Relaxed surfaces of VZrGe (I4/mmm)

Miller indices refer to the conventional cell with roughly a = 3.7 Å, c = 14.3 Å. A slab's termination, or an adsorbate's site, needn't be the most stable one. Unless it was free, the lattice is the bulk crystal's, which may come from another functional.

A (001) slab (4 Ge, 4 V and 4 Zr atoms), relaxed in RPBE:
12
Lattice="3.7737 0 0 0 3.7737 0 0 0 27.4926" pbc="T T F"
Zr 1.887 1.887 7.763
Ge 0 0 8.226
V 1.887 0 10.096
V 0 1.887 10.096
Ge 0 0 11.959
Zr 1.887 1.887 12.641
Zr 0 0 14.851
Ge 1.887 1.887 15.534
V 1.887 0 17.397
V 0 1.887 17.397
Ge 1.887 1.887 19.266
Zr 0 0 19.73

A (001) slab with CO added as an adsorbate (1 C, 8 Ge, 1 O, 8 V and 8 Zr atoms), relaxed in RPBE with the first 16 atoms held:
26
Lattice="3.7737 3.7737 0 -3.7737 3.7737 0 0 0 27.4926" pbc="T T F"
Zr -1.887 1.887 6.513
Zr 1.887 1.887 6.513
Ge 0 0 6.976
Ge 0 3.774 6.976
V 0 1.887 8.846
V -1.887 3.774 8.846
V 1.887 3.774 8.846
V 0 5.661 8.846
Ge 0 0 10.709
Ge 0 3.774 10.709
Zr -1.887 1.887 11.391
Zr 1.887 1.887 11.391
Zr 0 0 13.601
Zr 0 3.774 13.601
Ge -1.887 1.887 14.284
Ge 1.887 1.887 14.284
V -0.001 5.49 16.098
V 0 2.028 16.168
V -2.036 3.771 16.154
V 2.044 3.772 16.154
Ge -1.755 5.651 17.989
Ge 1.752 5.656 17.986
Zr -0.01 0.199 18.707
Zr 0.005 3.576 18.709
C -0.062 1.751 20.27
O -0.068 2.785 20.925
